Relaxed structures from a DFT study of interstitial H in amorphous In-Zn oxide (In:Zn = 1:3)

They can include metastable forms and reference structures, such as a clean host or a free molecule. Learned potentials proposed many of the starting structures, and made any amorphous part.

A periodic cell (HIn18O81Zn54, charge +1), relaxed in r2SCAN:
154
Lattice="12.3602 0 0 0 12.3602 0 0 0 12.3602" pbc="T T T"
O 11.098 9.948 0.085
O 0.982 7.976 0.301
O 4.969 6.971 0.365
Zn 0.659 9.934 0.48
Zn 3.56 1.563 0.563
O 2.83 4.914 0.691
O 11.46 3.283 0.934
In 1.167 3.609 0.891
O 6.818 4.369 0.881
O 6.536 0.847 0.999
O 1.558 1.451 1.03
Zn 8.831 4.009 1.006
Zn 11.499 6.995 1.02
O 3.889 11.93 0.963
Zn 1.95 6.556 1.227
Zn 3.985 8.577 1.339
Zn 8.408 0.253 1.417
O 9.739 5.613 1.525
O 8.802 8.577 1.452
O 10.336 12.212 1.461
Zn 6.008 5.972 1.716
Zn 10.87 1.667 1.807
Zn 6.361 2.647 1.754
O 8.876 2.247 1.882
O 4.447 2.458 1.929
Zn 10.355 9.881 1.889
Zn 2.175 12.021 1.888
O 0.317 5.589 1.96
O 1.089 10.51 2.297
Zn 3.677 4.094 2.362
In 5.469 11.938 2.356
Zn 11.061 4.544 2.484
In 7.114 9.182 2.456
O 5.097 9.733 2.524
Zn 8.983 6.902 2.644
O 2.758 7.679 2.578
O 11.431 8.206 2.556
O 7.513 11.292 2.601
Zn 1.024 8.582 2.833
O 1.878 3.635 2.955
O 7.023 7.063 2.952
H 3.898 6.358 3.086
O 4.518 5.599 3.284
O 11.811 1.711 3.566
O 2.343 0.264 3.728
Zn 1.404 1.93 3.661
O 6.63 2.311 3.806
Zn 1.291 5.315 3.757
O 10.144 10.472 3.77
In 8.672 2.466 3.955
Zn 11.039 12.261 3.989
O 10.023 3.961 4.056
Zn 1.439 10.874 4.352
Zn 8.353 11.152 4.461
O 5.207 12.071 4.481
O 9.423 7.072 4.581
In 10.882 8.658 4.592
O 7.207 9.378 4.595
O 9.315 0.65 4.65
Zn 5.72 3.691 4.784
O 0.588 8.964 4.769
In 5.138 9.875 4.918
Zn 3.595 0.827 5.037
O 12.184 4.944 4.985
Zn 11.71 3.035 5.089
O 3.032 9.872 5.13
Zn 10.339 5.494 5.233
O 2.33 6.147 5.209
In 7.254 7.317 5.168
O 6.625 5.221 5.369
Zn 4.325 6.062 5.407
Zn 2.22 8.069 5.388
O 0.051 11.877 5.391
O 4.524 2.492 5.681
O 1.538 2.573 5.705
O 5.195 7.762 5.679
In 6.394 1.007 5.771
O 7.559 11.652 6.263
O 7.882 2.478 6.437
Zn 0.677 5.674 6.529
O 10.175 9.278 6.512
Zn 9.505 1.187 6.555
O 2.829 0.174 6.739
Zn 11.553 10.66 6.651
In 0.783 0.945 6.765
O 11.267 2.218 6.848
In 3.014 3.493 6.918
In 7.887 4.753 6.959
O 9.915 4.995 7.081
O 11.988 7.167 7.057
O 5.001 10.116 7.133
O 7.988 7.018 7.205
In 2.911 10.442 7.205
O 4.196 5.268 7.276
Zn 8.878 10.523 7.282
Zn 10.075 7.383 7.352
O 10.241 11.958 7.437
O 2.734 8.111 7.511
Zn 4.856 8.199 7.583
O 0.834 10.315 7.618
O 5.862 0.779 7.895
O 1.551 4.763 7.978
Zn 0.714 8.359 7.991
Zn 6.347 11.223 7.978
Zn 10.622 3.548 8.185
Zn 3.946 0.583 8.346
Zn 2.804 6.313 8.335
Zn 7.229 2.175 8.492
O 3.358 2.443 8.696
O 6.976 4.204 8.702
O 7.703 10.013 8.734
Zn 5.403 5.391 8.796
O 0.636 0.786 8.913
O 9.299 1.997 8.948
In 10.845 0.551 9.168
O 5.541 7.378 9.203
In 7.682 7.856 9.195
O 3.058 11.304 9.222
O 9.844 7.803 9.25
In 0.939 11.02 9.62
O 11.265 4.55 9.78
Zn 0.935 4.822 9.856
O 0.711 8.837 9.903
Zn 1.921 1.971 9.976
O 11.162 10.982 9.995
Zn 4.661 2.675 10.197
Zn 10.038 5.963 10.252
O 2.422 6.236 10.276
O 6.624 2.203 10.491
O 5.028 4.557 10.565
In 11.069 8.892 10.596
Zn 7.507 10.618 10.642
O 5.698 11.404 10.595
O 8.095 6.191 10.704
Zn 8.725 1.691 10.873
O 3.542 1.27 11.037
In 7.138 4.342 11.001
Zn 2.09 8.03 11.038
O 1.009 3.286 11.082
O 11.18 1.205 11.201
Zn 5.386 8.179 11.181
O 7.268 8.763 11.196
Zn 11.117 3.263 11.316
In 3.71 11.251 11.266
O 8.498 12.177 11.388
Zn 6.313 0.57 11.502
O 9.06 3.47 11.49
Zn 3.859 5.659 11.606
O 10.555 7.185 11.725
O 3.686 9.123 11.692
O 1.441 11.382 11.663
Zn 10.394 11.694 11.887
Zn 0.491 0.732 12.009
Zn 8.611 7.587 12.132

A periodic cell (HIn18O81Zn54, charge +1), relaxed in HSE06:
154
Lattice="12.3602 0 0 0 12.3602 0 0 0 12.3602" pbc="T T T"
O 11.084 9.962 0.07
O 0.975 7.986 0.302
O 4.963 6.966 0.363
Zn 0.643 9.945 0.477
Zn 3.562 1.55 0.573
O 2.801 4.913 0.679
O 11.467 3.278 0.929
In 1.162 3.599 0.888
O 6.817 4.37 0.871
O 6.528 0.839 1.021
O 1.559 1.454 1.025
Zn 8.82 4.013 0.994
Zn 11.496 7.009 1.018
O 3.89 11.924 0.976
Zn 1.927 6.553 1.232
Zn 3.978 8.569 1.341
Zn 8.4 0.255 1.432
O 10.321 12.22 1.445
O 9.73 5.615 1.526
O 8.779 8.581 1.457
Zn 6.008 5.972 1.717
Zn 10.86 1.669 1.815
Zn 6.358 2.646 1.763
O 8.872 2.256 1.888
O 4.449 2.492 1.907
Zn 10.336 9.892 1.878
Zn 2.174 12.033 1.899
O 0.303 5.599 1.966
O 1.089 10.519 2.293
Zn 3.653 4.106 2.351
In 5.473 11.912 2.355
Zn 11.053 4.545 2.469
In 7.108 9.168 2.477
O 5.103 9.722 2.527
Zn 8.989 6.91 2.649
O 2.742 7.678 2.571
O 11.414 8.226 2.55
O 7.505 11.273 2.6
Zn 1.014 8.597 2.827
O 1.861 3.638 2.945
O 7.028 7.056 2.96
H 3.89 6.356 3.084
O 4.501 5.6 3.286
O 11.809 1.713 3.569
O 2.348 0.277 3.734
Zn 1.401 1.94 3.678
O 6.647 2.315 3.821
Zn 1.272 5.308 3.765
O 10.14 10.487 3.77
In 8.677 2.468 3.948
O 10.017 3.958 4.05
Zn 11.037 12.271 4.023
Zn 1.443 10.882 4.352
Zn 8.348 11.152 4.452
O 5.22 12.061 4.475
O 9.434 7.084 4.588
In 10.871 8.679 4.574
O 7.187 9.362 4.601
O 9.313 0.671 4.658
Zn 5.758 3.684 4.826
O 0.568 8.971 4.764
In 5.124 9.86 4.911
Zn 3.607 0.817 5.047
O 12.174 4.932 4.997
Zn 11.685 3.031 5.092
O 3.028 9.872 5.139
Zn 10.33 5.489 5.231
O 2.307 6.16 5.211
In 7.254 7.309 5.172
O 6.669 5.218 5.377
Zn 4.287 6.083 5.403
Zn 2.188 8.081 5.404
O 0.064 11.888 5.404
O 4.54 2.488 5.692
O 1.567 2.568 5.72
O 5.199 7.753 5.674
In 6.404 0.998 5.764
O 7.577 11.65 6.25
O 7.863 2.468 6.454
Zn 0.671 5.662 6.538
O 10.194 9.284 6.498
Zn 9.505 1.189 6.569
O 2.829 0.164 6.744
Zn 11.573 10.664 6.659
In 0.796 0.954 6.765
O 11.283 2.211 6.849
In 3.032 3.481 6.927
In 7.894 4.769 6.977
O 9.909 4.976 7.073
O 12 7.152 7.102
O 4.988 10.109 7.114
O 7.996 7.025 7.207
In 2.913 10.446 7.207
O 4.199 5.257 7.268
Zn 8.902 10.524 7.293
Zn 10.088 7.418 7.36
O 10.255 11.958 7.442
O 2.736 8.102 7.515
Zn 4.847 8.197 7.575
O 0.851 10.309 7.627
O 5.868 0.755 7.878
Zn 6.364 11.202 7.912
O 1.564 4.747 7.979
Zn 0.729 8.358 8.011
Zn 10.619 3.545 8.187
Zn 3.955 0.571 8.344
Zn 2.803 6.296 8.334
Zn 7.221 2.174 8.474
O 3.38 2.435 8.692
O 6.978 4.205 8.697
O 7.699 10.006 8.72
Zn 5.411 5.394 8.794
O 0.647 0.781 8.903
O 9.326 1.983 8.934
In 10.869 0.545 9.161
O 5.552 7.378 9.19
In 7.685 7.853 9.192
O 3.062 11.294 9.229
O 9.84 7.827 9.259
In 0.949 11.02 9.619
O 11.266 4.552 9.787
Zn 0.934 4.817 9.856
O 0.706 8.849 9.916
Zn 1.942 1.975 9.968
O 11.178 10.984 9.983
Zn 4.674 2.673 10.201
Zn 10.043 5.978 10.255
O 2.423 6.239 10.276
O 6.635 2.199 10.48
O 5.042 4.555 10.564
In 11.074 8.905 10.596
Zn 7.482 10.615 10.621
O 8.095 6.183 10.688
O 5.684 11.396 10.652
Zn 8.726 1.694 10.84
O 3.554 1.273 11.04
In 7.144 4.341 10.993
Zn 2.086 8.032 11.041
O 1.016 3.275 11.081
O 11.186 1.198 11.188
Zn 5.385 8.177 11.18
O 7.27 8.755 11.176
Zn 11.115 3.254 11.312
In 3.705 11.248 11.276
O 8.482 12.181 11.366
Zn 6.331 0.572 11.514
O 9.053 3.468 11.482
Zn 3.857 5.642 11.606
O 10.55 7.207 11.722
O 3.687 9.125 11.694
O 1.445 11.385 11.654
Zn 10.372 11.706 11.873
Zn 0.498 0.731 12.003
Zn 8.613 7.6 12.12

A periodic cell (HIn18O81Zn54, charge +1), relaxed in r2SCAN:
154
Lattice="12.3602 0 0 0 12.3602 0 0 0 12.3602" pbc="T T T"
O 11.175 9.984 0.087
O 4.986 6.93 0.33
Zn 3.58 1.562 0.469
O 1.134 8 0.485
Zn 0.721 9.969 0.521
O 2.845 4.915 0.749
O 6.805 4.299 0.846
O 6.543 0.836 0.95
O 11.496 3.271 0.937
In 1.201 3.596 0.904
O 3.898 11.939 0.886
O 1.586 1.446 1.019
Zn 8.79 3.99 1.027
Zn 11.61 7.073 1.042
Zn 4.076 8.552 1.264
Zn 8.41 0.281 1.419
O 8.876 8.61 1.443
O 10.335 12.221 1.44
O 9.702 5.611 1.487
Zn 2.061 6.531 1.452
Zn 5.973 5.878 1.74
Zn 10.873 1.668 1.837
Zn 6.296 2.617 1.777
O 8.903 2.241 1.903
O 4.394 2.365 1.92
Zn 10.39 9.945 1.874
Zn 2.235 12.061 1.895
O 0.328 5.626 2.027
O 5.188 9.77 2.257
O 1.165 10.538 2.345
In 5.465 11.912 2.313
Zn 3.678 4.032 2.427
Zn 11.056 4.571 2.403
In 7.138 9.178 2.409
Zn 9.009 6.928 2.619
O 11.52 8.287 2.574
O 7.535 11.308 2.588
O 2.934 7.748 2.715
O 7.04 7.061 2.861
Zn 1.127 8.62 2.882
O 1.851 3.617 2.96
O 4.849 5.229 3.318
O 11.839 1.699 3.579
O 2.369 0.288 3.744
Zn 1.418 1.925 3.672
O 6.612 2.375 3.825
O 10.215 10.553 3.755
Zn 1.214 5.199 3.881
In 8.624 2.552 3.96
O 10.099 3.933 4.009
Zn 11.064 12.312 4.055
Zn 3.993 6.776 4.232
Zn 1.448 10.955 4.378
Zn 8.417 11.218 4.367
O 5.217 12.155 4.434
O 9.493 7.12 4.543
O 7.374 9.291 4.537
Zn 5.662 3.96 4.609
In 10.905 8.74 4.568
O 9.314 0.722 4.662
H 3.189 9.197 4.654
O 0.671 8.991 4.821
Zn 3.627 0.946 5.025
O 3.264 10.085 5.032
Zn 11.694 3.015 5.083
Zn 10.287 5.5 5.127
O 2.409 6.05 5.103
In 7.23 7.217 5.078
O 12.157 4.931 5.162
O 7.137 5.095 5.215
In 5.598 10.165 5.274
O 5.173 7.827 5.448
O 0.06 11.894 5.464
O 1.613 2.596 5.706
O 4.586 2.607 5.669
In 6.378 1.109 5.758
Zn 1.46 7.531 5.803
O 7.338 11.511 6.041
Zn 9.556 1.25 6.545
O 7.927 2.44 6.534
O 10.143 9.349 6.481
O 2.848 0.072 6.668
Zn 11.512 10.714 6.738
In 0.869 0.986 6.777
In 3.059 3.716 6.812
O 11.316 2.221 6.881
In 8.015 4.783 7.021
Zn 12.332 5.311 7.031
O 12.081 7.24 7.013
O 10.11 5.014 7.113
O 8.037 7.027 7.188
In 2.901 10.329 7.21
Zn 8.697 10.586 7.18
Zn 10.064 7.533 7.307
O 4.988 9.975 7.306
O 4.174 5.409 7.431
Zn 4.765 7.885 7.372
O 10.113 11.967 7.435
O 2.627 8.078 7.479
O 0.81 10.277 7.66
O 5.856 0.728 7.885
O 1.455 4.765 8.055
Zn 3.906 0.639 8.229
Zn 0.677 8.358 8.196
Zn 10.579 3.475 8.291
Zn 2.736 6.294 8.406
Zn 6.071 11.166 8.444
Zn 7.229 2.166 8.477
O 3.342 2.496 8.588
O 7.045 4.224 8.724
O 7.696 10.026 8.738
Zn 5.438 5.38 8.837
O 0.648 0.779 8.902
O 9.345 2.016 8.987
In 10.848 0.532 9.146
O 5.573 7.383 9.149
O 9.895 7.797 9.241
In 7.693 7.865 9.172
O 3.073 11.304 9.187
In 0.965 11.041 9.637
O 11.288 4.553 9.825
Zn 1.955 1.999 9.909
Zn 0.964 4.81 9.974
O 0.728 8.851 10.038
O 11.176 10.978 9.964
Zn 4.677 2.673 10.091
Zn 10.07 5.98 10.284
O 6.644 2.174 10.438
O 2.391 6.226 10.353
O 5.744 11.373 10.49
O 5.046 4.52 10.587
In 11.047 8.926 10.622
O 8.136 6.189 10.721
Zn 7.615 10.576 10.687
O 3.579 1.261 10.948
Zn 8.725 1.682 10.883
In 7.158 4.331 11.01
O 1.046 3.232 11.109
Zn 2.118 8.008 11.144
Zn 5.41 8.123 11.119
O 11.206 1.195 11.179
O 7.305 8.741 11.198
In 3.726 11.234 11.226
Zn 11.107 3.245 11.345
O 8.527 12.163 11.367
Zn 6.319 0.552 11.458
O 9.071 3.448 11.509
Zn 3.87 5.611 11.637
O 3.732 9.111 11.633
O 1.469 11.396 11.662
O 10.631 7.2 11.754
Zn 10.438 11.726 11.887
Zn 0.529 0.767 11.983
Zn 8.646 7.553 12.16

A periodic cell (HIn18O81Zn54, charge +1), relaxed in HSE06:
154
Lattice="12.3602 0 0 0 12.3602 0 0 0 12.3602" pbc="T T T"
O 11.159 9.996 0.074
O 4.981 6.922 0.32
Zn 3.573 1.544 0.48
O 1.129 8.009 0.474
Zn 0.705 9.977 0.518
O 2.818 4.914 0.738
O 6.808 4.3 0.835
O 11.502 3.272 0.934
In 1.196 3.586 0.906
O 3.896 11.927 0.895
O 6.534 0.82 0.961
O 1.582 1.449 1.015
Zn 8.784 3.992 1.015
Zn 11.612 7.09 1.041
Zn 4.074 8.548 1.25
Zn 8.404 0.283 1.433
Zn 2.04 6.533 1.445
O 10.326 12.229 1.433
O 9.691 5.614 1.49
O 8.858 8.608 1.451
Zn 5.973 5.876 1.744
Zn 10.866 1.674 1.843
Zn 6.297 2.612 1.776
O 8.896 2.245 1.908
O 4.399 2.396 1.893
Zn 10.376 9.947 1.869
Zn 2.23 12.072 1.903
O 0.318 5.639 2.031
O 5.211 9.763 2.213
O 1.159 10.549 2.338
In 5.473 11.883 2.304
Zn 3.664 4.043 2.412
Zn 11.051 4.579 2.392
In 7.138 9.168 2.429
Zn 9.006 6.928 2.629
O 11.511 8.305 2.57
O 7.533 11.296 2.59
O 2.926 7.756 2.692
O 7.038 7.059 2.876
Zn 1.125 8.637 2.878
O 1.84 3.623 2.953
O 4.843 5.223 3.321
O 11.835 1.704 3.583
O 2.366 0.302 3.748
Zn 1.414 1.942 3.699
O 6.625 2.383 3.833
O 10.21 10.562 3.757
Zn 1.202 5.2 3.883
In 8.626 2.542 3.955
O 10.074 3.938 4.002
Zn 11.063 12.318 4.077
Zn 3.986 6.78 4.222
Zn 1.448 10.966 4.378
Zn 8.415 11.23 4.361
O 5.231 12.141 4.426
O 7.355 9.287 4.545
Zn 5.671 3.961 4.616
O 9.504 7.127 4.55
In 10.894 8.754 4.552
O 9.317 0.737 4.674
H 3.196 9.213 4.661
O 0.647 9.014 4.813
Zn 3.633 0.921 5.036
O 3.262 10.091 5.05
Zn 11.642 3.008 5.079
Zn 10.275 5.492 5.14
O 2.378 6.109 5.072
In 7.224 7.22 5.085
O 12.143 4.908 5.155
O 7.125 5.114 5.248
In 5.611 10.177 5.296
O 5.177 7.831 5.453
O 0.066 11.906 5.475
O 1.655 2.581 5.728
O 4.608 2.583 5.68
In 6.379 1.107 5.759
Zn 1.451 7.576 5.806
O 7.345 11.514 6.037
O 7.913 2.426 6.541
O 10.156 9.352 6.468
Zn 9.55 1.251 6.567
O 2.842 0.064 6.68
Zn 11.524 10.715 6.742
In 0.872 0.992 6.777
In 3.091 3.663 6.846
O 11.326 2.218 6.877
In 8.008 4.803 7.035
Zn 0.025 5.315 6.998
O 12.091 7.232 7.029
O 10.085 4.997 7.107
O 8.041 7.036 7.194
In 2.902 10.334 7.22
Zn 8.708 10.589 7.187
Zn 10.073 7.552 7.314
O 4.981 9.986 7.305
O 4.172 5.362 7.434
Zn 4.766 7.907 7.374
O 10.123 11.966 7.443
O 2.633 8.077 7.49
O 0.823 10.275 7.666
O 5.856 0.713 7.879
O 1.466 4.737 8.056
Zn 3.91 0.621 8.236
Zn 0.692 8.361 8.204
Zn 10.582 3.479 8.287
Zn 2.74 6.269 8.389
Zn 7.218 2.169 8.466
Zn 6.073 11.161 8.452
O 3.364 2.476 8.606
O 7.047 4.223 8.721
O 7.693 10.018 8.732
Zn 5.44 5.38 8.84
O 0.653 0.772 8.894
O 9.372 2 8.975
In 10.868 0.523 9.144
O 5.585 7.379 9.136
O 9.896 7.816 9.248
In 7.7 7.861 9.173
O 3.071 11.292 9.198
In 0.969 11.037 9.636
O 11.289 4.555 9.829
Zn 1.968 1.994 9.911
Zn 0.964 4.803 9.973
O 0.72 8.857 10.043
O 11.19 10.976 9.954
Zn 4.69 2.665 10.113
Zn 10.076 5.991 10.288
O 2.395 6.227 10.342
O 6.658 2.168 10.434
O 5.736 11.367 10.5
O 5.061 4.514 10.591
In 11.053 8.935 10.623
O 8.136 6.181 10.706
Zn 7.604 10.568 10.676
Zn 8.73 1.685 10.853
O 3.592 1.25 10.955
In 7.165 4.331 11.006
O 1.053 3.223 11.11
Zn 2.117 8.008 11.136
Zn 5.413 8.117 11.115
O 11.208 1.187 11.171
O 7.311 8.73 11.183
In 3.725 11.23 11.233
Zn 11.107 3.238 11.342
O 8.512 12.164 11.354
Zn 6.34 0.544 11.46
O 9.067 3.447 11.502
Zn 3.865 5.595 11.634
O 3.735 9.114 11.62
O 1.469 11.397 11.651
O 10.626 7.22 11.752
Zn 10.418 11.737 11.882
Zn 0.533 0.763 11.979
Zn 8.649 7.557 12.155

A periodic cell (HIn18O81Zn54, charge -1), relaxed in r2SCAN:
154
Lattice="12.3602 0 0 0 12.3602 0 0 0 12.3602" pbc="T T T"
O 11.129 10.014 0.063
O 4.976 6.937 0.365
Zn 3.574 1.538 0.526
O 1.109 8.013 0.479
Zn 0.67 9.979 0.514
O 2.88 4.867 0.785
O 11.495 3.247 0.932
In 1.196 3.585 0.912
O 6.782 4.295 0.87
O 1.576 1.439 1.038
Zn 8.771 3.985 1.05
Zn 11.595 7.122 0.999
O 3.89 11.906 0.974
O 6.566 0.877 1.051
Zn 4.071 8.559 1.326
O 9.686 5.625 1.445
Zn 2.056 6.517 1.37
O 8.842 8.651 1.422
O 10.299 12.257 1.449
Zn 8.412 0.363 1.606
Zn 5.974 5.873 1.751
Zn 6.281 2.654 1.863
Zn 10.37 9.99 1.883
Zn 2.191 12.058 1.929
Zn 10.841 1.713 1.965
O 4.379 2.299 2.002
O 8.873 2.303 2.011
O 0.326 5.646 1.951
Zn 11.063 4.604 2.349
O 1.148 10.52 2.331
In 5.442 11.977 2.391
Zn 3.671 3.982 2.495
O 11.485 8.323 2.524
In 7.15 9.221 2.456
O 5.118 9.743 2.522
Zn 9.011 6.943 2.582
O 7.494 11.325 2.644
O 2.904 7.678 2.686
O 7.024 7.104 2.835
Zn 1.104 8.611 2.874
O 1.823 3.65 2.997
O 4.899 5.155 3.352
O 11.913 1.639 3.609
Zn 1.47 1.93 3.731
O 2.384 0.25 3.778
Zn 1.144 5.299 3.824
O 10.138 10.558 3.791
O 6.568 2.409 3.889
O 10.278 3.848 3.929
In 8.576 2.765 4.082
Zn 11.029 12.315 4.115
Zn 3.949 6.659 4.187
Zn 1.488 10.884 4.422
O 9.51 7.157 4.482
Zn 8.336 11.223 4.466
O 5.218 12.043 4.511
O 9.282 0.812 4.584
In 10.878 8.727 4.562
O 7.244 9.334 4.596
Zn 5.759 4.03 4.762
O 7.847 4.999 4.809
O 0.571 8.991 4.793
In 5.156 9.815 4.9
In 7.312 7.193 5.032
Zn 3.623 0.849 5.09
Zn 11.753 3.044 5.103
O 12.101 5.005 5.11
Zn 10.116 5.401 5.124
O 2.282 6.185 5.118
O 3.034 9.807 5.175
O 5.187 7.606 5.397
O 0.08 11.87 5.463
Zn 2.047 8.039 5.603
In 6.36 1.116 5.75
O 4.532 2.477 5.704
O 1.584 2.62 5.749
O 7.583 11.697 6.231
H 5.895 4.645 6.304
Zn 9.516 1.17 6.506
O 7.918 2.428 6.525
O 10.212 9.246 6.533
Zn 0.528 5.581 6.692
Zn 11.601 10.623 6.713
O 2.841 0.1 6.758
In 0.839 0.978 6.785
O 11.286 2.222 6.87
In 3.13 3.62 6.901
In 7.792 4.729 6.907
O 9.872 5.052 7.103
O 7.889 7.004 7.138
O 5.057 9.891 7.101
O 12.017 7.165 7.229
Zn 8.9 10.507 7.235
Zn 10.07 7.293 7.336
Zn 4.817 7.829 7.349
In 2.996 10.366 7.26
O 10.251 11.954 7.407
O 4.118 5.402 7.515
O 2.715 8.084 7.566
O 0.884 10.274 7.669
Zn 6.351 11.15 7.807
O 5.874 0.713 7.89
O 1.513 4.719 8.053
Zn 0.73 8.352 8.143
Zn 10.555 3.578 8.176
Zn 3.963 0.59 8.324
Zn 7.255 2.149 8.498
Zn 2.737 6.299 8.494
O 3.391 2.452 8.671
O 7.71 10.005 8.678
O 7.058 4.195 8.78
O 0.666 0.79 8.922
Zn 5.445 5.329 8.851
O 9.342 2.022 8.973
In 10.864 0.567 9.13
In 7.651 7.849 9.137
O 5.549 7.353 9.171
O 9.809 7.794 9.236
O 3.102 11.282 9.239
In 0.973 11.041 9.64
O 11.237 4.544 9.824
Zn 1.952 2.003 9.948
Zn 0.883 4.806 9.914
O 11.183 10.99 9.936
O 0.723 8.864 10.029
Zn 4.694 2.636 10.182
Zn 10.035 5.985 10.273
O 2.349 6.221 10.418
O 6.636 2.156 10.484
O 5.036 4.508 10.629
In 11.023 8.95 10.565
Zn 7.494 10.6 10.569
O 5.713 11.382 10.713
O 8.111 6.183 10.752
Zn 8.732 1.677 10.859
O 3.539 1.255 11.018
In 7.158 4.316 11.022
O 1.033 3.26 11.111
Zn 2.098 8.033 11.145
Zn 5.394 8.125 11.136
O 11.199 1.19 11.18
O 7.274 8.746 11.153
Zn 11.09 3.24 11.342
In 3.728 11.235 11.289
O 8.51 12.156 11.266
O 9.058 3.424 11.543
Zn 6.396 0.544 11.56
Zn 3.859 5.605 11.656
O 10.608 7.239 11.721
O 3.72 9.102 11.709
O 1.462 11.4 11.677
Zn 10.358 11.748 11.89
Zn 0.499 0.757 12.012
Zn 8.617 7.596 12.129

A periodic cell (HIn18O81Zn54, charge -1), relaxed in HSE06:
154
Lattice="12.3602 0 0 0 12.3602 0 0 0 12.3602" pbc="T T T"
O 11.118 10.023 0.052
O 4.97 6.934 0.358
Zn 3.568 1.522 0.53
O 1.102 8.017 0.469
Zn 0.66 9.983 0.511
O 2.849 4.87 0.772
O 11.503 3.251 0.933
In 1.194 3.574 0.913
O 6.79 4.299 0.861
O 1.573 1.441 1.032
Zn 8.769 3.989 1.039
Zn 11.589 7.128 1.004
O 3.891 11.898 0.985
O 6.56 0.862 1.069
Zn 4.067 8.552 1.321
Zn 2.031 6.516 1.371
O 8.822 8.649 1.429
O 10.296 12.261 1.446
O 9.684 5.626 1.457
Zn 8.411 0.361 1.617
Zn 5.974 5.875 1.751
Zn 6.285 2.651 1.86
Zn 10.357 9.986 1.877
Zn 2.193 12.068 1.94
Zn 10.84 1.715 1.961
O 4.386 2.335 1.968
O 8.874 2.305 2.009
O 0.313 5.658 1.969
O 1.148 10.528 2.325
Zn 11.059 4.603 2.353
In 5.452 11.948 2.384
Zn 3.66 3.993 2.481
O 11.478 8.34 2.521
In 7.15 9.212 2.477
O 5.129 9.735 2.519
Zn 8.999 6.938 2.595
O 7.494 11.307 2.642
O 2.892 7.68 2.675
O 7.018 7.11 2.844
Zn 1.098 8.626 2.871
O 1.816 3.654 2.988
O 4.89 5.159 3.35
O 11.904 1.653 3.613
O 2.378 0.266 3.783
Zn 1.462 1.946 3.755
Zn 1.133 5.29 3.836
O 10.138 10.561 3.794
O 6.586 2.422 3.894
O 10.241 3.862 3.937
In 8.586 2.733 4.073
Zn 11.035 12.318 4.128
Zn 3.943 6.66 4.188
Zn 1.488 10.894 4.423
O 9.518 7.17 4.491
Zn 8.335 11.226 4.461
O 5.23 12.037 4.497
O 9.294 0.813 4.592
In 10.873 8.74 4.55
O 7.226 9.331 4.604
Zn 5.798 4.059 4.751
O 7.815 5.049 4.827
O 0.558 9.002 4.789
In 5.145 9.812 4.895
In 7.308 7.203 5.044
Zn 3.628 0.825 5.1
Zn 11.713 3.037 5.105
O 12.091 4.98 5.115
Zn 10.104 5.407 5.136
O 2.267 6.208 5.107
O 3.033 9.815 5.18
O 5.184 7.615 5.397
O 0.088 11.883 5.473
Zn 2.033 8.054 5.605
In 6.354 1.131 5.75
O 4.545 2.452 5.711
O 1.614 2.607 5.767
O 7.598 11.715 6.224
H 5.901 4.614 6.342
Zn 9.508 1.163 6.523
O 7.915 2.427 6.518
O 10.224 9.254 6.521
Zn 0.527 5.575 6.688
Zn 11.614 10.626 6.715
O 2.835 0.088 6.767
In 0.843 0.984 6.788
O 11.294 2.215 6.872
In 3.154 3.589 6.911
In 7.79 4.739 6.911
O 9.858 5.043 7.104
O 7.891 7.014 7.147
O 5.043 9.904 7.087
O 12.026 7.157 7.245
Zn 8.916 10.511 7.248
Zn 10.08 7.322 7.345
In 2.992 10.367 7.261
Zn 4.817 7.853 7.35
O 10.263 11.951 7.418
O 4.119 5.361 7.519
O 2.718 8.079 7.567
O 0.895 10.268 7.674
Zn 6.364 11.147 7.764
O 5.878 0.706 7.881
O 1.516 4.706 8.048
Zn 10.549 3.575 8.177
Zn 0.742 8.349 8.15
Zn 3.969 0.577 8.324
Zn 7.249 2.155 8.486
Zn 2.743 6.276 8.478
O 3.407 2.439 8.675
O 7.703 10.002 8.667
O 7.068 4.192 8.781
O 0.671 0.781 8.915
Zn 5.456 5.33 8.85
O 9.36 2 8.96
In 10.882 0.557 9.131
In 7.657 7.849 9.137
O 5.559 7.354 9.159
O 9.81 7.815 9.246
O 3.102 11.267 9.245
In 0.979 11.035 9.636
O 11.237 4.545 9.829
Zn 1.967 2.002 9.942
Zn 0.885 4.795 9.907
O 11.199 10.986 9.927
O 0.717 8.868 10.032
Zn 4.705 2.635 10.19
Zn 10.039 5.995 10.277
O 2.355 6.222 10.407
O 6.647 2.152 10.484
O 5.052 4.505 10.63
In 11.032 8.956 10.569
Zn 7.474 10.6 10.553
O 8.111 6.178 10.743
Zn 8.732 1.68 10.832
O 5.703 11.375 10.755
O 3.551 1.251 11.017
In 7.167 4.316 11.016
O 1.038 3.249 11.111
Zn 2.096 8.03 11.14
Zn 5.395 8.123 11.132
O 7.277 8.74 11.135
O 11.202 1.182 11.173
Zn 11.09 3.233 11.341
In 3.724 11.231 11.294
O 8.499 12.157 11.259
O 9.056 3.422 11.536
Zn 6.41 0.543 11.57
Zn 3.856 5.59 11.652
O 10.603 7.256 11.72
O 3.72 9.105 11.706
O 1.464 11.399 11.664
Zn 10.341 11.755 11.887
Zn 0.506 0.752 12.002
Zn 8.619 7.606 12.121
